Relaxed surfaces of LiPt2Al (P4/mmm)

Miller indices refer to the conventional cell with roughly a = 4.1 Å, c = 9.7 Å. A slab's termination, or an adsorbate's site, needn't be the most stable one. Unless it was free, the lattice is the bulk crystal's, which may come from another functional.

A (113) slab (15 Al, 15 Li and 30 Pt atoms), relaxed in r2SCAN:
60
Lattice="5.755 0 0 2.8775 12.9735 0 0 0 22.8568" pbc="T T F"
Li 5.756 7.745 6.508
Li 5.755 3.387 6.567
Li 5.756 12.054 6.638
Al 2.879 12.038 7.126
Al 2.879 3.435 7.182
Al 2.879 7.728 7.18
Pt 1.448 1.248 7.27
Pt 4.31 1.246 7.268
Pt 1.463 5.58 7.264
Pt 4.293 5.579 7.264
Pt 4.277 9.89 7.269
Pt 7.235 9.89 7.27
Li 2.878 1.237 9.3
Al 5.755 1.273 9.303
Pt 1.426 3.41 9.305
Pt 4.329 3.41 9.306
Li 2.878 5.573 9.307
Al 5.755 5.567 9.282
Pt 4.34 7.733 9.304
Pt 7.171 7.733 9.304
Li 2.878 9.932 9.336
Al 5.755 9.877 9.26
Pt 4.343 12.071 9.284
Pt 7.168 12.069 9.284
Pt 1.435 1.237 11.429
Pt 4.32 1.237 11.43
Al 2.878 3.4 11.428
Li 5.755 3.4 11.428
Pt 1.435 5.563 11.427
Pt 4.32 5.563 11.428
Al 2.878 7.699 11.381
Pt 4.316 9.887 11.428
Pt 7.194 9.887 11.428
Li 2.877 12.024 11.365
Li 5.755 7.75 11.492
Al 5.754 12.075 11.475
Li 2.877 1.227 13.549
Li 5.754 9.842 13.521
Al 5.755 1.233 13.574
Pt 1.426 3.391 13.551
Pt 4.329 3.39 13.552
Al 5.755 5.527 13.554
Li 2.877 5.564 13.557
Pt 4.29 7.703 13.573
Pt 7.219 7.704 13.573
Al 2.878 9.897 13.597
Pt 4.292 12.04 13.553
Pt 7.217 12.041 13.553
Pt 1.462 1.221 15.593
Pt 4.292 1.22 15.593
Pt 1.445 5.554 15.589
Pt 4.308 5.552 15.587
Pt 4.356 9.883 15.588
Pt 7.153 9.884 15.587
Al 2.876 3.365 15.675
Al 5.754 7.735 15.73
Al 5.754 12.046 15.677
Li 2.877 7.72 16.219
Li 5.755 3.414 16.289
Li 2.877 12.029 16.349

A (001) slab (12 Al, 12 Li and 24 Pt atoms), relaxed in r2SCAN:
48
Lattice="5.755 0 0 0 5.755 0 0 0 33.5892" pbc="T T F"
Li 0 0 7.053
Al 2.878 0 7.592
Pt 1.389 1.508 8.75
Pt 4.366 1.508 8.75
Pt 1.389 4.247 8.75
Pt 4.366 4.247 8.75
Al 0 0 10.26
Li 2.878 0 10.324
Al 2.878 2.878 10.325
Li 0 2.878 10.463
Pt 1.442 1.424 11.968
Pt 4.313 1.424 11.968
Pt 1.442 4.331 11.968
Pt 4.313 4.331 11.968
Li 0 2.878 13.527
Al 0 0 13.609
Li 2.878 0 13.556
Al 2.878 2.878 13.588
Pt 1.439 1.443 15.184
Pt 4.316 1.443 15.184
Pt 1.439 4.312 15.184
Pt 4.316 4.312 15.184
Li 0 0 16.789
Al 2.878 0 16.789
Al 0 2.878 16.8
Li 2.878 2.878 16.8
Pt 1.439 1.434 18.405
Pt 4.316 1.434 18.405
Pt 1.439 4.321 18.405
Pt 4.316 4.321 18.405
Al 0 0 20.001
Li 0 2.878 20.034
Al 2.878 2.878 19.98
Li 2.878 0 20.062
Pt 1.435 1.453 21.622
Pt 4.32 1.453 21.622
Pt 1.435 4.302 21.622
Pt 4.32 4.302 21.622
Li 2.878 0 23.127
Al 0 0 23.264
Li 0 2.878 23.265
Al 2.878 2.878 23.329
Pt 1.488 1.369 24.839
Pt 4.267 1.369 24.839
Pt 1.488 4.386 24.839
Pt 4.267 4.386 24.839
Al 0 2.878 25.997
Li 2.878 2.878 26.536

A (100) slab (9 Al, 9 Li and 18 Pt atoms), relaxed in r2SCAN with the first 12 atoms held:
36
Lattice="4.0694 0 0 0 9.6846 0 0 0 24.3935" pbc="T T F"
Li 0 0 11.179
Pt 2.035 1.612 11.179
Al 0 3.199 11.179
Pt 2.035 4.842 11.179
Al 0 6.486 11.179
Pt 2.035 8.072 11.179
Al 2.035 0 13.214
Pt 0 1.612 13.214
Li 2.035 3.262 13.214
Pt 0 4.842 13.214
Li 2.035 6.423 13.214
Pt 0 8.072 13.214
Li 0 0 6.696
Al 0 3.293 7.029
Al 0 6.392 7.029
Pt 2.035 4.842 7.13
Pt 2.035 1.879 7.217
Pt 2.035 7.806 7.217
Al 2.035 0 9.018
Pt 0 1.579 9.141
Pt 0 8.105 9.141
Li 2.035 3.295 9.188
Pt 0 4.842 9.179
Li 2.035 6.39 9.188
Li 0 0 15.19
Pt 2.035 1.65 15.227
Pt 2.035 8.034 15.227
Al 0 3.172 15.296
Pt 2.035 4.842 15.268
Al 0 6.513 15.296
Pt 0 4.842 17.134
Pt 0 1.44 17.186
Pt 0 8.245 17.186
Al 2.035 0 17.356
Li 2.035 3.153 17.673
Li 2.035 6.532 17.673

A (112) slab (15 Al, 15 Li and 30 Pt atoms), relaxed in r2SCAN with the first 24 atoms held:
60
Lattice="5.755 0 0 0 11.2655 0 0 0 26.1942" pbc="T T F"
Pt 1.439 7.507 10.837
Pt 4.316 7.507 10.837
Li 0 5.386 11.25
Al 2.878 5.386 11.25
Pt 1.439 3.264 11.663
Pt 4.316 3.264 11.663
Li 0 1.112 12.057
Al 2.878 1.166 12.09
Pt 1.439 10.283 12.487
Pt 4.316 10.283 12.487
Al 0 8.135 12.884
Li 2.878 8.19 12.916
Pt 1.439 6.037 13.311
Pt 4.316 6.037 13.311
Al 0 3.916 13.724
Li 2.878 3.916 13.724
Pt 1.439 1.794 14.137
Pt 4.316 1.794 14.137
Li 2.878 10.907 14.531
Al 0 10.961 14.563
Pt 1.439 8.813 14.961
Pt 4.316 8.813 14.961
Li 0 6.72 15.39
Al 2.878 6.665 15.358
Li 0 4.213 6.933
Al 2.878 4.023 7.38
Li 2.878 11.159 7.404
Pt 1.407 2.083 7.649
Pt 4.348 2.083 7.649
Al 0 11.193 7.934
Li 2.878 7.022 8.197
Pt 1.418 9.191 8.461
Pt 4.337 9.191 8.461
Al 0 7.108 8.758
Pt 1.417 4.971 9.141
Pt 4.338 4.971 9.141
Li 2.878 2.694 9.641
Al 0 2.809 9.597
Pt 1.459 0.55 10.012
Pt 4.296 0.55 10.012
Al 2.878 9.652 10.418
Li 0 9.722 10.468
Pt 1.458 4.552 15.778
Pt 4.297 4.552 15.778
Li 0 2.383 16.175
Al 2.878 2.382 16.19
Pt 1.466 0.235 16.572
Pt 4.289 0.235 16.572
Li 0 9.229 17.045
Al 2.878 9.245 17.084
Pt 1.42 7.106 17.395
Pt 4.335 7.106 17.395
Al 0 4.991 17.841
Pt 1.431 2.902 18.158
Pt 4.324 2.902 18.158
Li 2.878 5.163 18.49
Al 0 0.862 18.601
Pt 1.407 10.054 18.912
Pt 4.348 10.054 18.912
Li 2.878 0.929 19.269
